Relaxed point defects in InNa5O4 (Pmmn)

Each is one defect in a periodic cell, named by the atoms that it adds and removes. Nearby atoms may have rearranged, and its site needn't be the most stable one. Unless it was free, the lattice is the bulk crystal's, which may come from another functional.

O in place of one Na atom (In8Na39O33, charge -1), loosely relaxed in r2SCAN:
80
Lattice="0 0 -10.9034 7.5732 7.3643 -5.4517 7.5732 -7.3643 -5.4517" pbc="T T T"
Na 14.762 -0.048 -20.435
O 11.435 -1.879 -19.066
In 13.21 -1.836 -17.956
Na 10.925 -3.779 -17.71
Na 10.875 3.721 -17.742
Na 10.935 0.107 -17.586
O 13.144 -0.025 -16.998
O 9.29 0.122 -16.021
O 9.473 -3.688 -15.922
O 9.528 3.56 -15.897
Na 7.148 -0.032 -15.076
Na 7.163 -3.533 -15.036
Na 7.209 3.727 -15.009
In 9.454 -5.468 -14.853
Na 12.777 -0.035 -14.813
In 9.548 1.772 -14.827
Na 9.546 -1.721 -14.728
Na 9.447 5.539 -14.743
O 7.69 -5.472 -13.732
O 7.754 1.843 -13.706
O 11.329 1.837 -13.738
O 3.915 -1.79 -13.587
O 7.463 -1.793 -13.559
O 7.443 5.511 -13.567
O 11.48 -1.85 -13.451
Na 5.633 -5.452 -12.652
Na 5.655 1.84 -12.613
In 5.675 -1.798 -12.473
Na 10.889 -3.782 -12.265
Na 7.97 -3.718 -12.256
Na 3.301 0.062 -12.298
Na 7.997 0.081 -12.261
Na 10.964 0.08 -12.286
Na 7.964 3.638 -12.268
Na 10.909 3.626 -12.288
O 5.681 -3.554 -11.374
O 5.673 -0.05 -11.362
O 5.637 3.767 -11.403
O 13.269 -0.065 -11.315
O 9.426 -3.785 -10.507
O 1.891 0.132 -10.487
O 9.474 0.099 -10.518
O 9.425 3.629 -10.52
Na 7.114 3.694 -9.656
Na 4.216 -3.607 -9.625
Na 7.142 -3.599 -9.589
Na 7.139 -0.071 -9.634
Na 4.183 -0.037 -9.644
Na 4.202 3.852 -9.592
Na 11.754 -0.046 -9.548
In 9.379 -5.556 -9.385
In 9.441 1.862 -9.432
Na 9.45 -1.842 -9.304
Na 9.28 5.643 -9.334
O 6.944 5.706 -8.636
O 7.642 1.827 -8.354
O 3.681 1.883 -8.34
O 11.173 1.901 -8.284
O 7.71 -5.353 -8.172
O 3.896 -1.83 -8.156
O 7.409 -1.806 -8.149
O 7.94 5.416 -7.477
Na 5.636 1.843 -7.179
Na 5.709 -5.45 -7.042
In 5.645 -1.814 -7.02
Na 3.322 0.099 -6.898
Na 7.94 0.067 -6.878
In 5.659 5.492 -6.851
Na 8.023 -3.602 -6.781
Na 8.002 3.321 -6.667
Na 0.271 0.111 -6.52
O 5.643 -3.525 -5.856
O 5.668 -0.047 -5.942
O 5.707 3.697 -5.855
O 2.039 0.139 -5.107
Na 4.118 -3.521 -4.153
Na 4.174 -0.041 -4.196
Na 4.151 3.689 -4.144
O 3.617 1.833 -2.832
Na 0.379 0.209 -1.363

O in place of one Na atom (In8Na39O33, charge -3), relaxed in r2SCAN:
80
Lattice="0 0 -10.9034 7.5732 7.3643 -5.4517 7.5732 -7.3643 -5.4517" pbc="T T T"
Na 14.831 -0.138 -20.303
O 11.364 -1.941 -19.061
Na 13.244 1.827 -18.212
Na 10.822 -3.959 -17.757
Na 10.91 3.639 -17.759
Na 10.858 0.006 -17.625
O 13.018 -0.107 -17.049
O 9.226 0.084 -16.048
O 9.488 3.468 -15.996
O 9.534 -3.498 -15.805
In 9.392 -5.494 -15.239
Na 7.23 -3.451 -15.058
Na 7.103 -0.059 -15.056
Na 7.015 3.542 -15.041
Na 12.737 0.385 -14.861
In 9.495 1.737 -14.863
Na 9.393 5.305 -14.686
Na 9.591 -1.639 -14.639
O 7.664 -5.412 -13.972
O 11.235 1.794 -13.75
O 7.744 1.788 -13.697
O 3.875 -1.806 -13.618
O 7.337 5.287 -13.65
O 7.453 -1.774 -13.521
O 11.53 -1.839 -13.457
Na 5.689 1.822 -12.587
In 5.625 -1.78 -12.499
In 5.592 5.438 -12.527
Na 10.842 -3.864 -12.308
Na 7.973 -3.83 -12.326
Na 8.023 0.059 -12.256
Na 11.098 0.095 -12.259
Na 3.227 0.246 -12.322
Na 11.029 3.473 -12.259
Na 7.976 3.589 -12.252
O 5.597 -3.586 -11.487
O 13.33 -0.16 -11.28
O 5.657 -0.077 -11.329
O 5.686 3.741 -11.322
Na 7.515 -7.026 -10.981
O 9.504 0.062 -10.543
O 9.484 3.585 -10.536
O 9.375 -3.866 -10.446
O 1.917 -0.142 -10.314
Na 7.107 -3.617 -9.74
Na 4.265 -3.735 -9.619
Na 4.097 -0.153 -9.618
Na 7.108 -0.087 -9.638
Na 7.121 3.747 -9.566
Na 4.143 3.855 -9.604
Na 11.799 -0.129 -9.545
In 9.45 1.822 -9.449
Na 9.419 -1.889 -9.345
Na 9.384 5.572 -9.275
O 7.098 -5.752 -9.149
In 9.278 -5.598 -9.103
O 3.572 1.836 -8.472
O 7.646 1.778 -8.389
O 11.187 1.84 -8.323
O 7.365 -1.838 -8.204
O 3.843 -1.957 -8.128
O 7.528 5.278 -7.945
Na 5.524 1.764 -7.244
Na 2.805 0.082 -7.069
Na 6.262 -5.533 -7.012
In 5.601 -1.839 -7.043
O 8.961 -5.5 -6.93
Na 7.883 0.062 -6.892
In 5.724 5.43 -6.925
Na 7.948 3.387 -6.761
Na 8.143 -3.43 -6.712
O 5.738 -0.093 -5.971
O 5.711 -3.559 -5.887
O 5.614 3.614 -5.92
O 2.039 0.117 -4.967
Na 4.161 0.011 -4.304
Na 4.186 -3.572 -4.156
Na 4.059 3.655 -4.222
O 3.853 1.823 -3
Na 0.505 -0.205 -1.266

O in place of one Na atom (In8Na39O33, charge -2, atomic moments summing to 0.9 μB), loosely relaxed in r2SCAN:
80
Lattice="0 0 -10.9034 7.5732 7.3643 -5.4517 7.5732 -7.3643 -5.4517" pbc="T T T"
Na 14.768 -0.105 -20.349
O 11.357 -1.938 -19.05
Na 13.224 1.825 -18.135
In 13.169 -1.921 -17.985
Na 10.796 -3.929 -17.777
Na 10.922 3.617 -17.741
Na 10.869 0.012 -17.63
O 13.023 -0.121 -17.012
O 9.265 0.064 -16.026
O 9.5 3.49 -15.961
O 9.523 -3.649 -15.839
Na 7.139 -0.078 -15.053
Na 7.109 3.558 -15.051
Na 7.166 -3.543 -15.029
In 9.423 -5.509 -14.929
In 9.538 1.731 -14.853
Na 12.661 0.188 -14.83
Na 9.584 -1.719 -14.681
Na 9.385 5.414 -14.735
O 7.65 -5.445 -13.817
O 7.776 1.782 -13.699
O 11.301 1.806 -13.743
O 7.34 5.33 -13.665
O 3.881 -1.826 -13.581
O 7.452 -1.816 -13.539
O 11.552 -1.848 -13.507
Na 5.701 1.822 -12.594
In 5.643 -1.806 -12.478
Na 7.959 -3.783 -12.269
Na 10.901 -3.818 -12.262
Na 8.023 0.04 -12.262
Na 11.065 0.073 -12.266
Na 3.239 0.178 -12.343
Na 10.977 3.522 -12.27
Na 7.971 3.599 -12.264
O 5.628 -3.589 -11.427
O 5.662 -0.078 -11.346
O 13.294 -0.134 -11.307
O 5.681 3.737 -11.344
Na 7.569 -7.133 -11.084
O 9.403 -3.845 -10.484
O 9.494 0.061 -10.538
O 9.465 3.589 -10.529
O 1.908 0.006 -10.423
Na 7.118 -3.623 -9.663
Na 4.219 -3.678 -9.623
Na 4.128 -0.113 -9.642
Na 7.121 -0.074 -9.643
Na 11.766 -0.119 -9.552
Na 4.177 3.802 -9.614
Na 7.134 3.757 -9.581
In 9.445 1.823 -9.443
Na 9.413 -1.884 -9.335
Na 9.395 5.556 -9.255
O 7.107 -5.838 -9.186
O 7.648 1.791 -8.372
O 3.624 1.819 -8.338
O 11.189 1.842 -8.316
O 7.361 -1.826 -8.196
O 3.844 -1.904 -8.15
O 7.523 5.312 -7.957
O 8.58 -5.388 -7.354
Na 5.585 1.778 -7.181
Na 6.017 -5.504 -7.113
In 5.598 -1.825 -7.046
Na 3.021 0.015 -6.98
Na 7.898 0.073 -6.877
In 5.726 5.439 -6.925
Na 7.98 3.424 -6.774
Na 8.068 -3.378 -6.659
O 5.679 -3.551 -5.894
O 5.733 -0.1 -5.942
O 5.641 3.644 -5.888
O 2.092 0.067 -4.997
Na 4.16 -3.572 -4.159
Na 4.213 -0.046 -4.241
Na 4.139 3.688 -4.183
In 1.821 1.769 -3.842
O 3.812 1.817 -2.959
Na 0.418 -0.095 -1.361

O in place of one In atom (In7Na40O33, charge +1, atomic moments summing to 1.6 μB), loosely relaxed in r2SCAN:
80
Lattice="0 0 -10.9034 7.5732 7.3643 -5.4517 7.5732 -7.3643 -5.4517" pbc="T T T"
Na 14.728 0.077 -20.461
O 11.463 -1.864 -18.961
Na 13.113 1.842 -17.86
Na 11.018 -3.833 -17.746
Na 10.921 0.05 -17.691
Na 10.92 3.632 -17.693
O 13.246 -0.107 -16.763
O 9.468 -4.353 -15.993
O 9.468 0.04 -15.91
O 9.467 3.642 -15.911
Na 7.16 -3.766 -15.01
Na 7.153 -0.1 -15.023
Na 11.781 -0.096 -15.022
Na 14.741 -0.094 -15.044
Na 7.154 3.782 -15.025
In 9.467 1.842 -14.861
Na 9.467 -1.807 -14.58
Na 9.468 5.5 -14.589
O 7.705 1.842 -13.747
O 11.227 1.843 -13.743
O 7.44 -5.526 -13.6
O 7.455 -1.891 -13.563
O 11.482 -1.89 -13.563
O 7.453 5.569 -13.562
O 3.89 -1.822 -13.511
Na 5.721 1.841 -12.619
Na 13.218 1.842 -12.623
In 5.684 -1.835 -12.432
In 13.252 -1.834 -12.431
In 5.683 5.521 -12.429
Na 3.446 0.146 -12.292
Na 7.985 -3.756 -12.221
Na 10.95 -3.753 -12.219
Na 7.994 0.087 -12.236
Na 10.943 0.086 -12.232
Na 7.996 3.598 -12.238
Na 10.941 3.602 -12.234
O 5.674 -3.572 -11.312
O 5.664 -0.061 -11.345
O 13.273 -0.06 -11.347
O 5.66 3.745 -11.345
O 9.468 -3.762 -10.494
O 9.467 0.081 -10.484
O 1.894 0.625 -10.526
O 9.467 3.596 -10.484
O 1.894 1.825 -9.74
Na 4.205 -3.582 -9.572
Na 7.167 -3.592 -9.592
Na 7.15 -0.082 -9.561
Na 11.786 -0.087 -9.566
Na 4.203 0.085 -9.558
Na 4.198 3.597 -9.559
Na 7.147 3.761 -9.563
In 9.466 1.839 -9.382
Na 9.465 -1.842 -9.255
Na 9.466 5.521 -9.256
O 7.676 -5.524 -8.33
O 11.227 1.84 -8.252
O 7.709 1.841 -8.244
O 7.47 -1.864 -8.061
O 3.911 -1.791 -8.11
O 3.918 1.842 -8.146
O 7.469 5.544 -8.062
In 5.679 -1.844 -6.977
Na 5.822 1.842 -6.957
Na 7.92 -3.83 -6.849
Na 8.012 0.045 -6.784
Na 0.41 0.07 -6.769
Na 3.376 0.072 -6.768
Na 8.011 3.638 -6.785
O 5.704 -3.619 -5.895
O 5.688 -0.106 -5.858
O 5.686 3.793 -5.859
O 1.895 0.076 -5.042
Na 4.214 -3.6 -4.116
Na 4.195 -0.096 -4.136
Na 4.195 3.776 -4.137
In 1.895 1.839 -3.958
O 3.686 1.839 -2.875
Na 0.347 0.147 -1.396

O in place of one In atom (In7Na40O33, charge -1), loosely relaxed in r2SCAN:
80
Lattice="0 0 -10.9034 7.5732 7.3643 -5.4517 7.5732 -7.3643 -5.4517" pbc="T T T"
Na 14.463 -0.432 -20.443
O 11.55 -1.791 -19.084
Na 13.248 1.755 -17.979
Na 10.895 -3.713 -17.826
Na 10.955 0.032 -17.718
Na 10.961 3.565 -17.69
O 13.275 -0.136 -16.77
O 9.417 -3.485 -16.242
O 9.525 0.15 -15.944
O 9.508 3.681 -15.883
Na 7.488 -3.96 -15.277
Na 7.257 -0.166 -14.989
Na 11.772 -0.103 -15.033
Na 14.746 -0.052 -15.028
Na 7.186 3.68 -14.926
Na 9.505 -1.837 -14.794
In 9.501 1.884 -14.833
Na 9.441 5.494 -14.498
O 7.653 -5.893 -13.935
O 11.287 1.906 -13.768
O 7.75 1.787 -13.683
O 7.476 -1.899 -13.499
O 3.863 -1.841 -13.503
O 11.449 -1.782 -13.494
O 7.447 5.361 -13.422
Na 5.669 1.805 -12.628
In 5.677 -1.87 -12.45
Na 8.11 -3.786 -12.382
Na 11.085 -3.801 -12.361
In 13.223 -1.759 -12.431
In 5.647 5.435 -12.359
Na 3.389 0.106 -12.285
Na 10.927 0.168 -12.266
Na 10.982 3.654 -12.259
Na 7.999 0.013 -12.194
Na 7.957 3.5 -12.054
O 5.704 -3.66 -11.395
O 13.205 0.02 -11.359
O 5.571 -0.102 -11.348
O 5.588 3.658 -11.326
O 9.5 -3.76 -10.57
O 9.466 0.175 -10.482
O 9.602 3.616 -10.5
O 1.462 0.168 -10.075
Na 7.172 -3.573 -9.674
Na 3.722 3.301 -9.75
Na 4.231 -3.509 -9.597
Na 11.712 -0.001 -9.632
Na 4.076 0.149 -9.511
Na 6.953 0.139 -9.484
In 9.477 -5.511 -9.448
Na 9.43 -1.778 -9.344
In 9.491 1.919 -9.348
Na 6.584 3.576 -9.271
Na 9.403 5.49 -9.276
O 1.444 0.972 -8.827
O 7.698 -5.473 -8.347
O 11.297 1.84 -8.265
O 7.376 -1.752 -8.23
O 4.278 1.888 -8.175
O 3.897 -1.76 -8.087
O 7.82 1.917 -8.127
O 7.448 5.618 -8.048
Na 5.672 -5.449 -7.191
Na 7.983 -3.599 -6.964
In 5.676 -1.783 -6.991
Na 3.407 0.286 -6.881
Na 0.495 -0.126 -6.817
Na 8.059 0.018 -6.781
Na 5.925 1.875 -6.785
Na 7.874 -7.043 -6.668
Na 8.053 3.786 -6.732
O 5.707 -3.577 -5.943
O 5.788 -0.132 -5.764
O 5.808 3.928 -5.769
O 1.911 0.084 -5.073
Na 4.181 -0.135 -4.171
Na 4.197 3.806 -4.186
Na 4.313 -3.581 -4.129
O 3.674 1.824 -2.89

O in place of one In atom (In7Na40O33, charge -3), loosely relaxed in r2SCAN:
80
Lattice="0 0 -10.9034 7.5732 7.3643 -5.4517 7.5732 -7.3643 -5.4517" pbc="T T T"
Na 14.875 0.051 -20.544
O 11.555 -1.851 -19.045
Na 13.259 1.78 -17.946
Na 10.906 -3.688 -17.695
Na 10.952 -0.039 -17.653
Na 11.004 3.588 -17.644
O 13.228 -0.161 -16.735
O 9.149 -2.742 -16.641
O 9.523 0.128 -15.892
O 9.544 3.593 -15.89
O 9.735 -3.829 -15.757
Na 7.483 -3.767 -15.095
Na 14.78 -0.211 -15.103
Na 11.797 -0.13 -15.008
Na 7.304 3.848 -14.986
Na 7.296 -0.158 -14.947
In 9.515 1.85 -14.789
Na 9.55 -1.837 -14.667
O 11.302 1.776 -13.71
O 7.758 1.857 -13.669
O 7.613 -5.559 -13.642
O 3.98 -1.959 -13.588
O 7.566 -1.886 -13.465
O 11.552 -1.917 -13.533
O 7.528 5.514 -13.474
Na 5.692 1.869 -12.66
Na 13.281 1.722 -12.614
In 5.737 -1.868 -12.451
In 5.726 5.496 -12.446
Na 10.984 -3.906 -12.324
Na 8.051 -3.836 -12.309
Na 11.008 -0.023 -12.265
Na 8.049 3.625 -12.2
Na 10.964 3.419 -12.119
Na 3.463 0.105 -11.964
Na 7.973 0.08 -11.997
O 5.731 -0.043 -11.504
O 13.265 -0.142 -11.377
O 5.632 -3.605 -11.315
O 5.743 3.735 -11.345
O 1.725 -0.129 -10.669
O 9.5 -3.801 -10.5
O 9.692 0.042 -10.498
O 9.439 3.458 -10.408
Na 7.158 -3.651 -9.679
Na 11.863 -0.079 -9.568
Na 4.241 -3.564 -9.492
Na 4.294 3.58 -9.536
Na 7.151 3.592 -9.532
Na 2.053 -1.767 -9.274
Na 9.34 -1.818 -9.271
Na 5.711 0.345 -9.29
Na 2.118 1.569 -9.31
In 9.436 1.691 -9.299
Na 9.541 5.418 -9.259
O 7.655 -5.639 -8.432
O 7.288 -1.975 -8.167
O 4.127 1.765 -8.186
O 11.21 1.761 -8.173
O 7.454 5.399 -8.161
O 7.722 1.756 -8.136
O 3.846 -2.046 -7.847
In 5.732 5.443 -6.966
Na 7.867 -3.953 -6.948
In 5.669 -2 -6.865
Na 3.476 0.02 -6.908
Na 0.497 0.082 -6.851
Na 8.033 -0.213 -6.801
Na 5.857 1.772 -6.786
Na 8.093 3.6 -6.753
O 5.736 -3.806 -5.828
O 5.801 3.772 -5.755
O 5.79 -0.253 -5.745
O 1.962 0.001 -5.051
Na 4.222 -0.148 -4.073
Na 4.189 3.782 -4.149
Na 4.363 -3.802 -4.024
In 1.918 1.777 -3.983
O 3.661 1.85 -2.842
Na 0.445 -0.049 -1.47

O in place of one In atom (In7Na40O33, charge -2, atomic moments summing to 0.9 μB), loosely relaxed in r2SCAN:
80
Lattice="0 0 -10.9034 7.5732 7.3643 -5.4517 7.5732 -7.3643 -5.4517" pbc="T T T"
Na 14.825 0.028 -20.515
O 11.547 -1.861 -19.027
Na 13.259 1.776 -17.961
Na 10.983 -3.734 -17.721
Na 10.964 -0.024 -17.666
Na 11.005 3.576 -17.651
O 13.244 -0.158 -16.74
O 9.222 -2.871 -16.549
O 9.505 0.087 -15.917
O 9.527 3.608 -15.909
O 9.762 -3.935 -15.759
Na 14.778 -0.202 -15.093
Na 7.397 -3.783 -15.042
Na 7.264 -0.154 -14.953
Na 11.801 -0.133 -15.018
Na 7.283 3.829 -14.995
In 9.512 1.836 -14.833
Na 9.525 -1.813 -14.592
O 7.764 1.843 -13.7
O 11.291 1.779 -13.74
O 7.636 -5.58 -13.644
O 3.953 -1.937 -13.554
O 7.548 -1.914 -13.485
O 11.541 -1.922 -13.546
O 7.532 5.517 -13.503
Na 5.717 1.848 -12.675
Na 13.264 1.745 -12.615
In 5.738 5.503 -12.453
In 5.734 -1.876 -12.443
Na 8.033 -3.855 -12.28
Na 10.995 -3.893 -12.288
Na 11.005 -0.001 -12.278
Na 8.056 3.608 -12.22
Na 10.964 3.438 -12.145
Na 3.482 0.084 -12.016
Na 7.97 0.079 -11.996
O 5.729 -0.049 -11.498
O 13.28 -0.132 -11.381
O 5.742 3.729 -11.36
O 5.652 -3.618 -11.317
O 1.73 -0.081 -10.652
O 9.501 -3.803 -10.498
O 9.693 0.045 -10.511
O 9.451 3.469 -10.424
Na 7.169 -3.648 -9.663
Na 11.85 -0.087 -9.576
Na 7.19 3.634 -9.563
Na 4.237 -3.573 -9.511
Na 4.359 3.589 -9.514
Na 9.35 -1.815 -9.289
Na 5.715 0.416 -9.305
In 9.432 1.697 -9.32
Na 9.537 5.426 -9.268
Na 2.047 -1.776 -9.233
Na 2.12 1.525 -9.188
O 7.667 -5.636 -8.408
O 4.111 1.782 -8.18
O 7.693 1.775 -8.182
O 11.201 1.766 -8.184
O 7.362 -2.003 -8.104
O 7.466 5.418 -8.146
O 3.869 -2.025 -7.879
Na 7.863 -3.941 -6.954
In 5.727 5.453 -6.975
In 5.68 -1.985 -6.878
Na 3.5 0.024 -6.867
Na 8.009 -0.14 -6.841
Na 0.481 0.066 -6.823
Na 5.846 1.801 -6.785
Na 8.076 3.59 -6.779
O 5.746 -3.783 -5.818
O 5.77 -0.23 -5.768
O 5.775 3.787 -5.762
O 1.962 0.008 -5.048
Na 4.218 -0.149 -4.073
Na 4.187 3.776 -4.141
Na 4.311 -3.773 -4.034
In 1.925 1.782 -3.98
O 3.659 1.832 -2.825
Na 0.409 -0.022 -1.467

Na in place of one O atom (In8Na41O31, charge +1), loosely relaxed in r2SCAN:
80
Lattice="0 0 -10.9034 7.5732 7.3643 -5.4517 7.5732 -7.3643 -5.4517" pbc="T T T"
O 11.518 -1.793 -19.005
In 13.27 -1.821 -17.898
Na 10.933 0.113 -17.781
Na 10.932 3.561 -17.788
Na 10.926 -3.746 -17.7
O 13.344 -0.003 -16.804
O 9.414 -3.816 -15.967
O 9.524 0.059 -15.964
O 9.526 3.62 -15.965
Na 7.204 -3.309 -15.248
Na 7.204 6.988 -15.25
Na 11.714 -0.358 -15.147
Na 7.204 -0.005 -15.036
Na 7.202 3.684 -15.036
In 9.577 1.84 -14.899
In 9.216 -5.526 -14.674
Na 9.478 -1.887 -14.723
O 11.471 1.836 -13.973
O 7.826 1.841 -13.734
O 3.944 -1.895 -13.555
O 11.489 -1.923 -13.572
O 7.462 -1.807 -13.562
O 7.461 5.488 -13.561
Na 5.744 -5.528 -12.832
Na 5.679 1.839 -12.566
In 5.697 -1.869 -12.45
Na 10.991 0.064 -12.35
Na 10.991 3.615 -12.351
Na 10.991 -3.81 -12.254
Na 8.141 -3.576 -12.264
Na 8.014 0.081 -12.257
Na 8.014 3.602 -12.257
Na 3.352 0.062 -12.249
O 5.77 -3.684 -11.353
O 13.256 -0.117 -11.425
O 5.681 -0.119 -11.342
O 5.681 3.796 -11.34
O 9.523 0.083 -10.563
O 9.525 3.59 -10.563
O 9.513 -3.722 -10.474
O 1.844 0.13 -10.517
Na 5.731 -5.523 -9.993
Na 4.139 -3.323 -9.703
Na 11.801 -0.079 -9.671
Na 7.321 -3.37 -9.645
Na 4.121 0.045 -9.62
Na 7.147 -0.03 -9.579
Na 4.119 3.634 -9.622
Na 7.146 3.705 -9.58
Na 7.323 7.047 -9.646
In 9.502 1.836 -9.462
Na 1.903 -1.798 -9.272
Na 9.539 -1.774 -9.247
Na 9.541 5.449 -9.25
O 7.558 -5.524 -8.521
O 11.293 1.837 -8.364
O 3.627 1.84 -8.312
O 7.76 1.839 -8.298
O 3.916 -1.766 -8.121
O 7.502 -1.787 -8.099
O 7.503 5.463 -8.1
Na 5.705 -5.524 -7.058
Na 5.704 1.84 -7.144
In 5.701 -1.786 -7.034
In 5.702 5.467 -7.034
Na 7.997 -3.808 -6.888
Na 0.57 -0.108 -6.813
Na 3.42 0.124 -6.803
Na 8.014 0.082 -6.794
Na 8.016 3.597 -6.796
O 5.684 -3.566 -5.973
O 5.719 -0.069 -5.874
O 5.719 3.75 -5.874
O 1.942 0.032 -5.024
Na 4.225 -3.608 -4.223
Na 4.215 -0.086 -4.126
Na 4.215 3.764 -4.126
In 1.89 1.837 -4.002
O 3.625 1.839 -2.829
Na 0.424 0.119 -1.438

Na in place of one O atom (In8Na41O31, charge +3), loosely relaxed in r2SCAN:
80
Lattice="0 0 -10.9034 7.5732 7.3643 -5.4517 7.5732 -7.3643 -5.4517" pbc="T T T"
O 11.578 -1.758 -19.052
Na 13.194 1.794 -18.169
In 13.332 -1.752 -17.905
Na 10.914 0.109 -17.784
Na 10.934 3.536 -17.753
Na 10.953 -3.586 -17.738
O 13.157 0.01 -16.787
O 9.269 -3.716 -16.007
O 9.465 0.035 -15.984
O 9.511 3.609 -15.977
Na 13.269 1.809 -15.404
Na 7.126 -3.145 -15.328
Na 7.141 6.846 -15.2
Na 11.66 -0.326 -15.124
Na 7.166 -0.012 -15.076
Na 7.168 3.646 -15.027
In 9.532 1.819 -14.926
Na 9.442 5.527 -14.811
Na 9.458 -1.834 -14.674
O 11.417 1.831 -13.967
O 7.765 1.775 -13.785
O 3.942 -1.895 -13.513
O 7.44 -1.859 -13.546
O 11.443 -1.883 -13.524
O 7.561 5.417 -13.49
In 13.257 -1.834 -12.475
Na 5.593 1.819 -12.523
Na 13.257 1.835 -12.522
In 5.683 -1.886 -12.407
Na 3.343 -0.018 -12.256
Na 7.994 0.064 -12.295
Na 10.962 0.088 -12.337
Na 7.862 3.39 -12.262
Na 11.008 3.45 -12.338
Na 11.026 -3.731 -12.212
Na 8.149 -3.479 -12.166
O 13.263 -0.075 -11.383
O 5.676 3.833 -11.358
O 5.778 -3.709 -11.337
O 5.647 -0.14 -11.296
O 1.705 0.089 -10.564
O 9.485 0.154 -10.574
O 9.466 3.725 -10.618
O 9.536 -3.752 -10.469
Na 7.354 7.054 -9.895
In 2.145 1.866 -9.789
Na 11.762 -0.031 -9.675
Na 4.108 -3.36 -9.625
Na 7.296 -3.386 -9.635
Na 7.236 0.022 -9.628
Na 7.206 3.794 -9.622
Na 4.354 -0.093 -9.455
In 9.502 1.928 -9.501
Na 4.381 3.836 -9.533
Na 9.545 -1.751 -9.281
O 7.531 -5.495 -8.533
O 3.631 1.922 -8.409
O 11.284 1.9 -8.413
O 7.765 1.919 -8.34
O 7.439 5.534 -8.154
O 7.369 -1.743 -8.14
O 3.709 -1.745 -7.973
Na 5.799 1.909 -7.148
Na 7.901 -3.743 -6.981
In 5.593 -1.748 -7.012
Na 7.993 0.108 -6.842
Na 8.009 3.661 -6.803
Na 3.424 0.398 -6.733
Na 1.71 -1.627 -6.508
O 5.639 -3.555 -5.999
O 5.659 -0.002 -5.911
O 5.707 3.789 -5.891
O 2.03 0.007 -4.972
Na 4.202 -3.528 -4.219
Na 4.224 -0.082 -4.087
Na 4.227 3.764 -4.103
In 1.876 1.82 -3.959
Na 1.95 -1.875 -3.604
O 3.548 1.856 -2.704
Na 0.315 0.146 -1.535

Na in place of one O atom (In8Na41O31, charge +2, atomic moments summing to 0.5 μB), loosely relaxed in r2SCAN:
80
Lattice="0 0 -10.9034 7.5732 7.3643 -5.4517 7.5732 -7.3643 -5.4517" pbc="T T T"
O 11.572 -1.768 -19.053
Na 13.278 1.785 -18.22
In 13.326 -1.762 -17.907
Na 10.93 0.109 -17.784
Na 10.955 -3.666 -17.738
Na 10.962 3.534 -17.744
O 13.16 0.007 -16.791
O 9.376 -3.737 -16.018
O 9.475 0.042 -15.984
O 9.515 3.599 -15.977
Na 13.272 1.817 -15.415
Na 7.17 -3.263 -15.29
Na 11.667 -0.336 -15.132
Na 7.175 -0.04 -15.073
Na 7.188 6.971 -15.148
Na 7.171 3.654 -15.031
In 9.385 -5.477 -14.881
In 9.542 1.817 -14.917
Na 9.431 5.54 -14.836
Na 9.456 -1.856 -14.69
O 11.428 1.834 -13.957
O 7.774 1.768 -13.777
O 3.941 -1.883 -13.506
O 7.435 -1.864 -13.548
O 11.466 -1.88 -13.543
O 7.549 5.401 -13.503
Na 5.618 1.81 -12.561
In 5.684 -1.885 -12.406
Na 7.998 0.04 -12.289
Na 10.979 0.081 -12.336
Na 7.862 3.388 -12.252
Na 11.025 3.461 -12.331
Na 11.011 -3.727 -12.247
Na 8.123 -3.605 -12.238
Na 3.351 0.062 -12.24
O 13.276 -0.079 -11.375
O 5.677 3.819 -11.371
O 5.75 -3.706 -11.33
O 5.654 -0.133 -11.305
O 9.492 0.166 -10.576
O 9.468 3.727 -10.621
O 9.516 -3.736 -10.488
O 1.804 0.132 -10.531
Na 7.359 7.059 -9.882
Na 7.305 -3.374 -9.656
Na 11.778 -0.03 -9.67
Na 4.105 -3.339 -9.623
Na 4.166 -0.006 -9.55
Na 7.179 0.032 -9.612
Na 4.202 3.765 -9.628
Na 7.138 3.794 -9.597
In 9.501 1.937 -9.495
Na 9.541 -1.744 -9.284
O 7.55 -5.496 -8.534
O 3.633 1.927 -8.377
O 11.288 1.9 -8.408
O 7.766 1.922 -8.335
O 7.39 -1.744 -8.142
O 7.46 5.542 -8.141
O 3.709 -1.744 -7.977
Na 5.753 1.913 -7.177
Na 5.718 -5.524 -7.063
Na 7.956 -3.735 -6.951
In 5.602 -1.744 -7.033
In 5.696 5.531 -7.027
Na 7.991 0.117 -6.837
Na 8.009 3.655 -6.798
Na 3.423 0.395 -6.744
Na 1.693 -1.603 -6.53
O 5.652 -3.541 -5.997
O 5.679 -0.006 -5.915
O 5.72 3.792 -5.895
O 2.031 -0.006 -4.97
Na 4.227 -3.523 -4.208
Na 4.233 -0.083 -4.097
Na 4.223 3.767 -4.129
In 1.885 1.828 -3.992
Na 1.955 -1.879 -3.6
O 3.602 1.854 -2.796
Na 0.37 0.152 -1.477
